Relaxed structures from a DFT study of an adlayer of CH3O on Mo/Si-terminated tetragonal MoSi2(110)

They can include metastable forms and reference structures, such as a clean host or a free molecule. Learned potentials proposed many of the starting structures, and made any amorphous part.

A slab (C5H15Mo28O5Si56), relaxed in rev-vdW-DF2 with the first 42 atoms held:
109
Lattice="12.0174 0 0 -6.0044 10.4182 0 0 0 25" pbc="T T F"
Si 10.746 0.245 6
Mo 8.155 0.744 6
Si 5.564 1.243 6
Si 3.021 1.733 6
Mo 0.43 2.232 6
Si 9.857 2.732 6
Si 7.314 3.222 6
Mo 4.723 3.721 6
Si 2.132 4.22 6
Si -0.411 4.71 6
Mo -3.002 5.209 6
Si 6.424 5.708 6
Si 3.881 6.198 6
Mo 1.29 6.697 6
Si -1.301 7.197 6
Si -3.844 7.686 6
Mo 5.583 8.186 6
Si 2.992 8.685 6
Si 0.449 9.175 6
Mo -2.142 9.674 6
Si -4.733 10.173 6
Mo 0 0 8.274
Si 9.426 0.499 8.274
Si 6.884 0.989 8.274
Mo 4.293 1.488 8.274
Si 1.702 1.988 8.274
Si -0.841 2.477 8.274
Mo 8.585 2.977 8.274
Si 5.994 3.476 8.274
Si 3.451 3.966 8.274
Mo 0.86 4.465 8.274
Si -1.731 4.964 8.274
Si 7.744 5.454 8.274
Mo 5.153 5.953 8.274
Si 2.562 6.452 8.274
Si 0.019 6.942 8.274
Mo -2.572 7.441 8.274
Si 6.854 7.941 8.274
Si 4.312 8.431 8.274
Mo 1.721 8.93 8.274
Si -0.871 9.429 8.274
Si -3.413 9.919 8.274
Mo 8.159 0.768 10.523
Mo 0.427 2.251 10.549
Mo 4.712 3.719 10.524
Si -0.403 4.711 10.55
Si 6.396 5.706 10.543
Mo 1.28 6.672 10.509
Mo 5.585 8.175 10.541
Si 3.001 8.678 10.546
Si 0.458 9.182 10.543
Mo -2.123 9.687 10.485
Si 10.74 0.228 10.577
Si 5.571 1.246 10.551
Si 3.016 1.724 10.558
Si 9.843 2.728 10.558
Si 7.318 3.213 10.587
Si 2.126 4.208 10.602
Mo 9.015 5.19 10.591
Si 3.883 6.196 10.575
Si -1.296 7.212 10.555
Si -3.833 7.707 10.558
Si -4.743 10.186 10.557
Mo 4.295 1.473 12.694
Si -0.893 2.467 12.729
Si 7.598 5.535 12.719
Si 2.52 6.476 12.742
Mo -2.539 7.489 12.714
Mo 1.759 8.93 12.671
Si -3.35 9.902 12.722
Mo -5.98 10.413 12.731
Si 9.421 0.48 12.842
Si 6.883 0.935 12.814
Si 5.928 3.473 12.79
Si -1.661 4.973 12.847
Mo 5.12 5.927 12.776
Si 0.064 7.027 12.774
Si 6.934 8.014 12.793
Si -0.854 9.427 12.817
Mo 8.537 2.965 12.917
Si 3.483 3.963 12.865
Mo 0.849 4.476 12.869
Si 1.77 2.033 12.985
Si 4.346 8.541 13.024
O -2.363 5.803 14.268
O 1.164 1.137 14.413
O 4.509 7.422 14.425
O 8.487 3.121 14.854
O 0.874 4.544 14.868
H -0.261 2.364 15.365
H 6.263 7.984 15.442
H -0.75 6.427 15.451
C 0.512 1.614 15.604
H 2.763 4.084 15.626
H 7.133 4.485 15.625
H 2.338 5.819 15.6
C -1.749 5.973 15.557
C 5.226 7.658 15.644
H 6.675 2.761 15.79
C 7.534 3.464 15.814
C 1.919 4.799 15.753
H -1.653 4.988 16.037
H 0.049 0.745 16.093
H -2.403 6.632 16.146
H 5.239 6.715 16.209
H 4.706 8.437 16.224
H 1.265 2.065 16.267
H 7.985 3.438 16.822
H 1.557 4.723 16.797

A slab (C5H15Mo28O5Si56), relaxed in rev-vdW-DF2 with the first 42 atoms held:
109
Lattice="12.0174 0 0 -6.0044 10.4182 0 0 0 25" pbc="T T F"
Si 10.746 0.245 6
Mo 8.155 0.744 6
Si 5.564 1.243 6
Si 3.021 1.733 6
Mo 0.43 2.232 6
Si 9.857 2.732 6
Si 7.314 3.222 6
Mo 4.723 3.721 6
Si 2.132 4.22 6
Si -0.411 4.71 6
Mo -3.002 5.209 6
Si 6.424 5.708 6
Si 3.881 6.198 6
Mo 1.29 6.697 6
Si -1.301 7.197 6
Si -3.844 7.686 6
Mo 5.583 8.186 6
Si 2.992 8.685 6
Si 0.449 9.175 6
Mo -2.142 9.674 6
Si -4.733 10.173 6
Mo 0 0 8.274
Si 9.426 0.499 8.274
Si 6.884 0.989 8.274
Mo 4.293 1.488 8.274
Si 1.702 1.988 8.274
Si -0.841 2.477 8.274
Mo 8.585 2.977 8.274
Si 5.994 3.476 8.274
Si 3.451 3.966 8.274
Mo 0.86 4.465 8.274
Si -1.731 4.964 8.274
Si 7.744 5.454 8.274
Mo 5.153 5.953 8.274
Si 2.562 6.452 8.274
Si 0.019 6.942 8.274
Mo -2.572 7.441 8.274
Si 6.854 7.941 8.274
Si 4.312 8.431 8.274
Mo 1.721 8.93 8.274
Si -0.871 9.429 8.274
Si -3.413 9.919 8.274
Mo 8.16 0.768 10.523
Mo 0.427 2.252 10.549
Mo 4.712 3.719 10.524
Si 6.396 5.707 10.544
Mo 1.28 6.672 10.509
Mo 5.585 8.175 10.541
Si 3.001 8.678 10.546
Si 0.458 9.182 10.543
Mo -2.123 9.686 10.486
Si 10.741 0.229 10.577
Si 5.571 1.246 10.551
Si 3.016 1.724 10.558
Si 9.843 2.729 10.558
Si 7.318 3.213 10.587
Si 2.126 4.208 10.602
Si -0.403 4.711 10.55
Mo 9.015 5.19 10.59
Si 3.883 6.196 10.574
Si -1.296 7.211 10.555
Si -3.833 7.707 10.558
Si -4.743 10.186 10.557
Mo 4.296 1.472 12.694
Si -0.892 2.467 12.731
Si 7.599 5.534 12.719
Si 2.519 6.476 12.742
Mo -2.538 7.488 12.715
Mo 1.759 8.931 12.67
Si -3.349 9.901 12.722
Mo -5.979 10.413 12.731
Si 9.421 0.48 12.842
Si 6.883 0.934 12.813
Si 5.929 3.474 12.79
Si -1.662 4.971 12.849
Mo 5.119 5.928 12.776
Si 0.065 7.027 12.774
Si 6.933 8.012 12.793
Si -0.853 9.427 12.817
Mo 8.537 2.967 12.917
Si 3.484 3.963 12.864
Mo 0.85 4.476 12.869
Si 1.771 2.033 12.985
Si 4.346 8.543 13.023
O -2.359 5.802 14.272
O 1.167 1.137 14.413
O 4.507 7.425 14.425
O 8.49 3.123 14.854
O 0.878 4.542 14.868
H -0.251 2.366 15.372
H -0.736 6.428 15.442
H 6.261 7.978 15.447
C 0.52 1.614 15.607
H 2.769 4.099 15.631
H 7.124 4.485 15.608
H 2.33 5.831 15.597
C -1.737 5.978 15.556
C 5.221 7.666 15.645
H 6.692 2.759 15.814
C 7.54 3.474 15.815
C 1.919 4.809 15.754
H -1.642 4.996 16.042
H 0.055 0.745 16.094
H -2.385 6.644 16.144
H 5.219 6.728 16.22
H 4.706 8.456 16.215
H 1.276 2.06 16.27
H 8 3.476 16.819
H 1.556 4.735 16.797

A slab (C5H15Mo28O5Si56), relaxed in rev-vdW-DF2 with the first 42 atoms held:
109
Lattice="12.0174 0 0 -6.0044 10.4182 0 0 0 25" pbc="T T F"
Si 10.746 0.245 6
Mo 8.155 0.744 6
Si 5.564 1.243 6
Si 3.021 1.733 6
Mo 0.43 2.232 6
Si 9.857 2.732 6
Si 7.314 3.222 6
Mo 4.723 3.721 6
Si 2.132 4.22 6
Si -0.411 4.71 6
Mo -3.002 5.209 6
Si 6.424 5.708 6
Si 3.881 6.198 6
Mo 1.29 6.697 6
Si -1.301 7.197 6
Si -3.844 7.686 6
Mo 5.583 8.186 6
Si 2.992 8.685 6
Si 0.449 9.175 6
Mo -2.142 9.674 6
Si -4.733 10.173 6
Mo 0 0 8.274
Si 9.426 0.499 8.274
Si 6.884 0.989 8.274
Mo 4.293 1.488 8.274
Si 1.702 1.988 8.274
Si -0.841 2.477 8.274
Mo 8.585 2.977 8.274
Si 5.994 3.476 8.274
Si 3.451 3.966 8.274
Mo 0.86 4.465 8.274
Si -1.731 4.964 8.274
Si 7.744 5.454 8.274
Mo 5.153 5.953 8.274
Si 2.562 6.452 8.274
Si 0.019 6.942 8.274
Mo -2.572 7.441 8.274
Si 6.854 7.941 8.274
Si 4.312 8.431 8.274
Mo 1.721 8.93 8.274
Si -0.871 9.429 8.274
Si -3.413 9.919 8.274
Si 10.745 0.251 10.533
Mo 8.152 0.754 10.519
Mo 0.442 2.251 10.501
Si 9.871 2.733 10.544
Si 7.328 3.21 10.539
Mo -3.002 5.207 10.505
Si -1.316 7.196 10.533
Si -3.861 7.686 10.546
Mo 5.578 8.175 10.515
Mo -2.146 9.655 10.495
Si -4.72 10.171 10.537
Si 5.559 1.228 10.568
Si 3.031 1.722 10.56
Mo 4.716 3.746 10.594
Si 2.121 4.218 10.577
Si -0.408 4.704 10.592
Si 6.42 5.717 10.589
Si 3.896 6.208 10.574
Mo 1.301 6.684 10.592
Si 2.984 8.704 10.599
Si 0.467 9.182 10.587
Mo 0.019 0.022 12.658
Mo 4.278 1.459 12.712
Mo 8.614 2.962 12.693
Si 6.136 3.456 12.74
Si -0.127 6.983 12.734
Mo -2.607 7.433 12.688
Si 9.472 0.529 12.775
Si 1.671 1.948 12.755
Si -0.822 2.434 12.793
Si -1.791 4.964 12.812
Si 7.802 5.447 12.806
Si 6.853 8.017 12.813
Si 4.372 8.506 12.794
Mo 1.707 8.956 12.813
Si -0.923 9.442 12.761
Si -3.397 9.909 12.841
Si 3.379 3.961 12.918
Mo 0.829 4.458 12.887
Mo 5.187 5.982 12.881
Si 2.644 6.478 12.892
Si 6.859 1.044 12.98
O 4.029 3.121 14.35
O 2.025 7.261 14.356
O 7.062 0.116 14.481
O 0.839 4.6 14.85
O 5.189 5.833 14.85
H 2.325 2.512 15.418
H 8.841 0.661 15.473
H 3.658 7.891 15.517
C 3.343 2.9 15.591
H 6.42 4.337 15.591
H -0.353 6.105 15.632
C 2.687 7.378 15.622
C 7.761 0.529 15.663
H -1.07 4.466 15.666
H 7.091 5.993 15.674
C -0.117 5.027 15.774
C 6.153 5.405 15.761
H 7.343 1.482 16.023
H 2.853 6.371 16.029
H 3.277 3.853 16.137
H 3.929 2.166 16.164
H 2.025 7.952 16.287
H 1.609 10.171 16.427
H 0.262 4.882 16.802
H 5.77 5.51 16.794

A slab (C7H21Mo28O7Si56), relaxed in rev-vdW-DF2 with the first 42 atoms held:
119
Lattice="12.0174 0 0 -6.0044 10.4182 0 0 0 25" pbc="T T F"
Si 10.746 0.245 6
Mo 8.155 0.744 6
Si 5.564 1.243 6
Si 3.021 1.733 6
Mo 0.43 2.232 6
Si 9.857 2.732 6
Si 7.314 3.222 6
Mo 4.723 3.721 6
Si 2.132 4.22 6
Si -0.411 4.71 6
Mo -3.002 5.209 6
Si 6.424 5.708 6
Si 3.881 6.198 6
Mo 1.29 6.697 6
Si -1.301 7.197 6
Si -3.844 7.686 6
Mo 5.583 8.186 6
Si 2.992 8.685 6
Si 0.449 9.175 6
Mo -2.142 9.674 6
Si -4.733 10.173 6
Mo 0 0 8.274
Si 9.426 0.499 8.274
Si 6.884 0.989 8.274
Mo 4.293 1.488 8.274
Si 1.702 1.988 8.274
Si -0.841 2.477 8.274
Mo 8.585 2.977 8.274
Si 5.994 3.476 8.274
Si 3.451 3.966 8.274
Mo 0.86 4.465 8.274
Si -1.731 4.964 8.274
Si 7.744 5.454 8.274
Mo 5.153 5.953 8.274
Si 2.562 6.452 8.274
Si 0.019 6.942 8.274
Mo -2.572 7.441 8.274
Si 6.854 7.941 8.274
Si 4.312 8.431 8.274
Mo 1.721 8.93 8.274
Si -0.871 9.429 8.274
Si -3.413 9.919 8.274
Mo 8.15 0.719 10.549
Mo 0.424 2.207 10.505
Si 2.126 4.218 10.527
Si -0.422 4.699 10.528
Mo -2.994 5.23 10.534
Si 6.393 5.715 10.547
Mo 1.286 6.714 10.53
Si -3.828 7.695 10.532
Mo -2.138 9.676 10.52
Si 10.747 0.241 10.591
Si 5.564 1.253 10.577
Si 3.026 1.734 10.567
Si 9.844 2.728 10.561
Si 7.322 3.22 10.562
Mo 4.726 3.707 10.551
Si 3.883 6.195 10.593
Si -1.297 7.196 10.573
Mo 5.573 8.207 10.559
Si 2.979 8.676 10.562
Si 0.459 9.178 10.581
Si -4.731 10.177 10.557
Mo 8.603 2.969 12.731
Mo 0.824 4.447 12.655
Si 7.69 5.489 12.662
Si 6.943 7.947 12.7
Si 9.43 0.548 12.838
Si 6.922 1.044 12.837
Si 1.675 2.034 12.773
Si -0.81 2.472 12.762
Si 3.349 4.003 12.765
Mo 5.16 5.961 12.79
Si 2.495 6.399 12.814
Si 0.035 6.891 12.826
Si -0.888 9.469 12.772
Si -3.371 9.944 12.768
Mo 0.022 0.006 12.866
Mo 4.266 1.505 12.855
Si 6.067 3.479 12.942
Si -1.659 4.984 12.94
Mo -2.561 7.487 12.854
Si 4.229 8.44 12.9
Mo 1.698 8.938 12.88
O 5.534 4.291 14.424
O -2.487 4.394 14.38
O 4.809 7.621 14.365
O 4.334 1.599 14.837
O -2.53 7.381 14.839
O -5.929 10.342 14.833
O 1.642 9.012 14.862
H 7.26 5.02 15.39
H 3.14 6.861 15.397
H -4.445 7.87 15.514
H -0.332 9.24 15.501
H 6.676 0.296 15.561
H 10.248 0.548 15.595
H 2.393 1.619 15.594
H 3.253 3.191 15.61
H -0.944 3.589 15.552
C 6.361 4.411 15.591
C 4.084 7.402 15.586
C 3.389 2.093 15.738
C -1.879 4.163 15.657
C -3.372 8.06 15.733
H -3.227 9.16 15.667
C 0.697 9.611 15.702
C 11.326 0.482 15.857
H 6.662 3.404 15.922
H 3.85 8.37 16.046
H -0.338 1.509 16.084
H -1.668 5.14 16.12
H 4.73 6.806 16.247
H 9.426 3.592 16.272
H 5.759 4.887 16.378
H 3.721 1.898 16.775
H -3.158 7.736 16.769
H 0.944 9.394 16.758
H 5.422 10.295 16.777

A slab (C7H21Mo28O7Si56), relaxed in rev-vdW-DF2 with the first 42 atoms held:
119
Lattice="12.0174 0 0 -6.0044 10.4182 0 0 0 25" pbc="T T F"
Si 10.746 0.245 6
Mo 8.155 0.744 6
Si 5.564 1.243 6
Si 3.021 1.733 6
Mo 0.43 2.232 6
Si 9.857 2.732 6
Si 7.314 3.222 6
Mo 4.723 3.721 6
Si 2.132 4.22 6
Si -0.411 4.71 6
Mo -3.002 5.209 6
Si 6.424 5.708 6
Si 3.881 6.198 6
Mo 1.29 6.697 6
Si -1.301 7.197 6
Si -3.844 7.686 6
Mo 5.583 8.186 6
Si 2.992 8.685 6
Si 0.449 9.175 6
Mo -2.142 9.674 6
Si -4.733 10.173 6
Mo 0 0 8.274
Si 9.426 0.499 8.274
Si 6.884 0.989 8.274
Mo 4.293 1.488 8.274
Si 1.702 1.988 8.274
Si -0.841 2.477 8.274
Mo 8.585 2.977 8.274
Si 5.994 3.476 8.274
Si 3.451 3.966 8.274
Mo 0.86 4.465 8.274
Si -1.731 4.964 8.274
Si 7.744 5.454 8.274
Mo 5.153 5.953 8.274
Si 2.562 6.452 8.274
Si 0.019 6.942 8.274
Mo -2.572 7.441 8.274
Si 6.854 7.941 8.274
Si 4.312 8.431 8.274
Mo 1.721 8.93 8.274
Si -0.871 9.429 8.274
Si -3.413 9.919 8.274
Si 10.775 0.24 10.536
Mo 8.142 0.766 10.531
Si 3.04 1.731 10.546
Mo 4.719 3.705 10.532
Mo -2.983 5.184 10.542
Si 6.398 5.721 10.537
Mo 1.287 6.681 10.51
Mo 5.579 8.182 10.517
Si 0.447 9.176 10.548
Mo -2.142 9.703 10.519
Si 5.561 1.243 10.564
Mo 0.435 2.251 10.55
Si 9.862 2.731 10.58
Si 7.315 3.219 10.595
Si 2.128 4.231 10.58
Si -0.4 4.708 10.578
Si 3.87 6.207 10.564
Si -1.311 7.2 10.556
Si -3.851 7.681 10.572
Si 2.99 8.687 10.552
Si -4.733 10.149 10.571
Si 9.488 0.503 12.659
Si 1.766 1.969 12.686
Si 7.668 5.454 12.655
Mo 5.15 5.953 12.732
Mo -2.574 7.438 12.716
Mo 1.692 8.953 12.702
Mo -5.997 10.408 12.728
Mo 8.578 2.988 12.847
Si 5.959 3.518 12.837
Si 3.5 4.056 12.792
Si 2.573 6.566 12.818
Si 0.064 6.997 12.765
Si 4.291 8.506 12.788
Si -0.927 9.39 12.774
Si -3.421 9.844 12.824
Si 6.843 1.018 12.919
Mo 4.274 1.488 12.89
Mo 0.911 4.494 12.87
Si -1.65 4.969 12.934
Si -0.867 2.5 12.984
Si 6.859 8.009 13.072
O 7.41 0.142 14.377
O -0.324 1.613 14.427
O -2.252 5.827 14.372
O 6.285 7.055 14.481
O 8.55 3.086 14.834
O 4.194 1.471 14.868
O 0.961 4.442 14.852
H -0.301 9.797 15.338
H 9.921 0.996 15.378
H -0.546 6.527 15.383
H 4.856 8.258 15.446
H 6.593 3.275 15.532
H 2.869 3.886 15.493
H 2.244 1.375 15.587
C 10.932 1.367 15.619
H 7.578 4.769 15.561
C -1.54 6.091 15.588
C 0.681 10.247 15.573
C 7.621 3.667 15.7
C 2.025 4.562 15.748
H 2.429 5.6 15.745
C 5.685 7.564 15.677
H -2.828 10.268 15.668
C 3.257 0.957 15.767
H -1.408 5.147 16.138
H 1.284 9.523 16.142
H 11.48 0.615 16.206
H 6.53 0.748 16.157
H -1.175 2.306 16.186
H 5.297 6.707 16.246
H -2.144 6.801 16.174
H 6.447 8.096 16.271
H 7.903 3.455 16.75
H 3.558 1.195 16.804
H 1.684 4.322 16.773

A slab (C7H21Mo28O7Si56), relaxed in rev-vdW-DF2 with the first 42 atoms held:
119
Lattice="12.0174 0 0 -6.0044 10.4182 0 0 0 25" pbc="T T F"
Si 10.746 0.245 6
Mo 8.155 0.744 6
Si 5.564 1.243 6
Si 3.021 1.733 6
Mo 0.43 2.232 6
Si 9.857 2.732 6
Si 7.314 3.222 6
Mo 4.723 3.721 6
Si 2.132 4.22 6
Si -0.411 4.71 6
Mo -3.002 5.209 6
Si 6.424 5.708 6
Si 3.881 6.198 6
Mo 1.29 6.697 6
Si -1.301 7.197 6
Si -3.844 7.686 6
Mo 5.583 8.186 6
Si 2.992 8.685 6
Si 0.449 9.175 6
Mo -2.142 9.674 6
Si -4.733 10.173 6
Mo 0 0 8.274
Si 9.426 0.499 8.274
Si 6.884 0.989 8.274
Mo 4.293 1.488 8.274
Si 1.702 1.988 8.274
Si -0.841 2.477 8.274
Mo 8.585 2.977 8.274
Si 5.994 3.476 8.274
Si 3.451 3.966 8.274
Mo 0.86 4.465 8.274
Si -1.731 4.964 8.274
Si 7.744 5.454 8.274
Mo 5.153 5.953 8.274
Si 2.562 6.452 8.274
Si 0.019 6.942 8.274
Mo -2.572 7.441 8.274
Si 6.854 7.941 8.274
Si 4.312 8.431 8.274
Mo 1.721 8.93 8.274
Si -0.871 9.429 8.274
Si -3.413 9.919 8.274
Si 10.77 0.248 10.541
Mo 8.149 0.767 10.543
Mo 0.435 2.242 10.534
Mo 4.716 3.693 10.53
Mo -2.99 5.189 10.539
Si 6.397 5.704 10.536
Mo 1.289 6.683 10.517
Si 2.981 8.69 10.542
Mo -2.15 9.695 10.524
Si 5.558 1.241 10.565
Si 3.027 1.73 10.578
Si 9.86 2.743 10.577
Si 7.313 3.212 10.596
Si 2.129 4.227 10.574
Si -0.403 4.717 10.553
Si 3.877 6.193 10.564
Si -1.308 7.2 10.555
Si -3.843 7.677 10.555
Mo 5.594 8.201 10.557
Si 0.449 9.18 10.551
Si -4.736 10.172 10.573
Si 9.501 0.511 12.685
Si 7.668 5.423 12.664
Mo 5.143 5.927 12.721
Mo -2.571 7.433 12.716
Si 4.225 8.466 12.749
Mo 1.703 8.953 12.711
Si 1.681 1.997 12.781
Si -0.796 2.514 12.802
Si 3.5 4.013 12.792
Si 2.566 6.54 12.825
Si 0.072 7.005 12.77
Si -0.918 9.378 12.774
Si -3.401 9.851 12.804
Mo -0.004 0.034 12.883
Si 6.822 1.039 12.934
Mo 4.259 1.468 12.874
Mo 8.602 2.985 12.856
Si 5.967 3.498 12.854
Mo 0.901 4.493 12.872
Si -1.645 4.989 12.93
Si 6.911 7.923 12.938
O 7.389 0.138 14.376
O -2.223 5.819 14.396
O 6.042 7.353 14.379
O 8.713 2.975 14.827
O 4.177 1.459 14.858
O 1.007 4.526 14.851
O 6.015 10.325 14.856
H -0.336 9.746 15.276
H 7.535 6.285 15.397
H -0.501 6.543 15.364
H 2.202 1.692 15.508
H 6.742 3.061 15.531
C 0.641 10.187 15.548
H 2.863 0.044 15.624
H 10.194 0.59 15.586
H 2.93 4.166 15.569
H 2.378 5.865 15.641
C -1.48 6.085 15.595
C 6.699 6.976 15.597
H 4.411 9.23 15.589
C 3.13 1.12 15.722
C 2.039 4.808 15.743
C 4.935 10.2 15.739
C 7.795 3.222 15.849
H -1.315 5.14 16.131
H 7.076 7.887 16.09
H 1.24 9.441 16.091
H 6.471 0.658 16.168
H 7.882 4.27 16.198
H 5.957 6.479 16.238
H -2.076 6.783 16.202
H 8.005 2.562 16.712
H 3.429 1.317 16.769
H 1.692 4.648 16.781
H 5.298 10.245 16.782

A slab (C7H21Mo28O7Si56), relaxed in rev-vdW-DF2 with the first 42 atoms held:
119
Lattice="12.0174 0 0 -6.0044 10.4182 0 0 0 25" pbc="T T F"
Si 10.746 0.245 6
Mo 8.155 0.744 6
Si 5.564 1.243 6
Si 3.021 1.733 6
Mo 0.43 2.232 6
Si 9.857 2.732 6
Si 7.314 3.222 6
Mo 4.723 3.721 6
Si 2.132 4.22 6
Si -0.411 4.71 6
Mo -3.002 5.209 6
Si 6.424 5.708 6
Si 3.881 6.198 6
Mo 1.29 6.697 6
Si -1.301 7.197 6
Si -3.844 7.686 6
Mo 5.583 8.186 6
Si 2.992 8.685 6
Si 0.449 9.175 6
Mo -2.142 9.674 6
Si -4.733 10.173 6
Mo 0 0 8.274
Si 9.426 0.499 8.274
Si 6.884 0.989 8.274
Mo 4.293 1.488 8.274
Si 1.702 1.988 8.274
Si -0.841 2.477 8.274
Mo 8.585 2.977 8.274
Si 5.994 3.476 8.274
Si 3.451 3.966 8.274
Mo 0.86 4.465 8.274
Si -1.731 4.964 8.274
Si 7.744 5.454 8.274
Mo 5.153 5.953 8.274
Si 2.562 6.452 8.274
Si 0.019 6.942 8.274
Mo -2.572 7.441 8.274
Si 6.854 7.941 8.274
Si 4.312 8.431 8.274
Mo 1.721 8.93 8.274
Si -0.871 9.429 8.274
Si -3.413 9.919 8.274
Si 10.774 0.226 10.546
Mo 8.147 0.765 10.545
Mo 0.432 2.25 10.544
Mo 4.718 3.705 10.534
Si 6.409 5.715 10.543
Mo 1.281 6.676 10.497
Si -3.837 7.691 10.55
Mo 5.588 8.183 10.515
Si 0.459 9.178 10.546
Mo -2.13 9.706 10.511
Si 5.565 1.247 10.562
Si 3.039 1.732 10.551
Si 9.856 2.729 10.587
Si 7.316 3.219 10.599
Si 2.124 4.226 10.58
Si -0.408 4.704 10.571
Mo 9.022 5.191 10.567
Si 3.888 6.207 10.556
Si -1.306 7.197 10.553
Si 3.002 8.679 10.568
Si -4.728 10.169 10.554
Si 9.501 0.504 12.673
Si 1.753 1.981 12.695
Si 7.616 5.5 12.731
Si 2.533 6.534 12.719
Mo -2.561 7.47 12.711
Mo 1.711 8.928 12.7
Mo -5.986 10.407 12.729
Si 5.944 3.526 12.83
Si 3.474 4.019 12.804
Mo 5.105 5.955 12.752
Si 0.053 6.987 12.755
Si 6.877 8.005 12.77
Si -0.905 9.39 12.766
Si -3.399 9.865 12.795
Si 6.835 0.983 12.93
Mo 4.278 1.481 12.894
Mo 8.555 2.992 12.858
Mo 0.885 4.487 12.864
Si -1.677 4.949 12.908
Si -0.874 2.47 13.005
Si 4.31 8.511 13.086
O -2.285 5.839 14.338
O 7.427 0.127 14.391
O -0.34 1.616 14.466
O 4.503 7.38 14.485
O 8.518 3.087 14.845
O 0.926 4.46 14.842
O 4.182 1.419 14.87
H -0.274 9.751 15.344
H 9.899 1.003 15.411
H -0.575 6.487 15.373
H 6.269 8.008 15.438
H 6.547 3.231 15.515
H 2.717 3.617 15.506
H 2.245 1.173 15.588
H 7.51 4.734 15.601
C -1.581 6.076 15.566
H -2.721 10.135 15.641
C 0.7 10.217 15.583
C 10.908 1.377 15.654
C 7.569 3.628 15.712
C 1.994 4.424 15.746
H 2.555 5.384 15.732
C 5.273 7.591 15.675
C 3.286 0.825 15.76
H -1.481 5.124 16.109
H 6.531 0.712 16.17
H -1.205 2.32 16.214
H 5.392 6.619 16.175
H -2.174 6.796 16.15
H 1.312 9.499 16.151
H 11.453 0.631 16.251
H 4.734 8.289 16.335
H 3.57 1.065 16.801
H 7.838 3.395 16.76
H 1.613 4.255 16.77

A slab (C8H24Mo28O8Si56), relaxed in rev-vdW-DF2 with the first 42 atoms held:
124
Lattice="12.0174 0 0 -6.0044 10.4182 0 0 0 25" pbc="T T F"
Si 10.746 0.245 6
Mo 8.155 0.744 6
Si 5.564 1.243 6
Si 3.021 1.733 6
Mo 0.43 2.232 6
Si 9.857 2.732 6
Si 7.314 3.222 6
Mo 4.723 3.721 6
Si 2.132 4.22 6
Si -0.411 4.71 6
Mo -3.002 5.209 6
Si 6.424 5.708 6
Si 3.881 6.198 6
Mo 1.29 6.697 6
Si -1.301 7.197 6
Si -3.844 7.686 6
Mo 5.583 8.186 6
Si 2.992 8.685 6
Si 0.449 9.175 6
Mo -2.142 9.674 6
Si -4.733 10.173 6
Mo 0 0 8.274
Si 9.426 0.499 8.274
Si 6.884 0.989 8.274
Mo 4.293 1.488 8.274
Si 1.702 1.988 8.274
Si -0.841 2.477 8.274
Mo 8.585 2.977 8.274
Si 5.994 3.476 8.274
Si 3.451 3.966 8.274
Mo 0.86 4.465 8.274
Si -1.731 4.964 8.274
Si 7.744 5.454 8.274
Mo 5.153 5.953 8.274
Si 2.562 6.452 8.274
Si 0.019 6.942 8.274
Mo -2.572 7.441 8.274
Si 6.854 7.941 8.274
Si 4.312 8.431 8.274
Mo 1.721 8.93 8.274
Si -0.871 9.429 8.274
Si -3.413 9.919 8.274
Mo 8.15 0.72 10.546
Mo 0.426 2.233 10.521
Mo 4.722 3.705 10.54
Si 2.122 4.217 10.533
Si -0.416 4.698 10.546
Si 6.39 5.713 10.55
Mo 1.282 6.686 10.544
Si -3.823 7.696 10.533
Si 2.978 8.678 10.547
Mo -2.136 9.676 10.519
Si 10.745 0.245 10.58
Si 5.565 1.253 10.577
Si 3.025 1.731 10.561
Si 9.84 2.725 10.557
Si 7.316 3.218 10.557
Mo -2.991 5.232 10.552
Si 3.882 6.191 10.585
Si -1.299 7.198 10.566
Mo 5.572 8.201 10.57
Si 0.46 9.18 10.575
Si -4.727 10.176 10.555
Mo 8.588 2.976 12.719
Si 3.391 3.996 12.711
Si 7.673 5.508 12.67
Si 6.965 7.983 12.704
Mo 0.025 0.021 12.842
Si 9.423 0.561 12.833
Si 6.918 1.039 12.84
Mo 4.264 1.511 12.838
Si 1.674 1.991 12.766
Si -0.828 2.453 12.764
Mo 5.144 5.951 12.791
Si 2.524 6.441 12.799
Si 0.033 6.954 12.788
Si -0.874 9.495 12.777
Si -3.364 9.935 12.785
Mo 0.844 4.451 12.853
Si -1.694 4.96 12.912
Mo -2.547 7.494 12.851
Si 4.236 8.456 12.863
Mo 1.707 8.928 12.865
Si 6.062 3.469 12.951
O 9.469 4.411 14.349
O 4.891 7.652 14.292
O 5.511 4.297 14.419
O 4.356 1.61 14.829
O 0.832 4.508 14.842
O -2.523 7.409 14.84
O -5.927 10.365 14.833
O 1.65 9.011 14.864
H 7.188 5.063 15.436
H 6.707 0.327 15.525
H 2.384 1.749 15.503
H -4.439 7.889 15.515
H -0.324 9.288 15.489
H 10.371 0.835 15.615
H 3.341 3.256 15.578
C 6.308 4.419 15.607
H 2.442 5.571 15.609
H 0.875 6.428 15.638
H -3.234 9.194 15.643
H -0.143 1.806 15.713
C 3.403 2.153 15.695
H -1.129 3.69 15.707
C -2.08 4.239 15.697
C 4.433 7.711 15.659
H 3.362 7.967 15.685
C -3.366 8.093 15.727
C 0.711 9.644 15.687
C 11.47 0.774 15.772
C 1.348 5.43 15.754
H 6.632 3.416 15.925
H -1.936 5.239 16.135
H 4.61 6.733 16.124
H 5.024 8.483 16.172
H 9.166 3.684 16.25
H 5.675 4.86 16.391
H 3.674 1.924 16.744
H 0.949 9.446 16.748
H 11.652 0.39 16.794
H 1.179 5.072 16.788
H -3.146 7.788 16.767
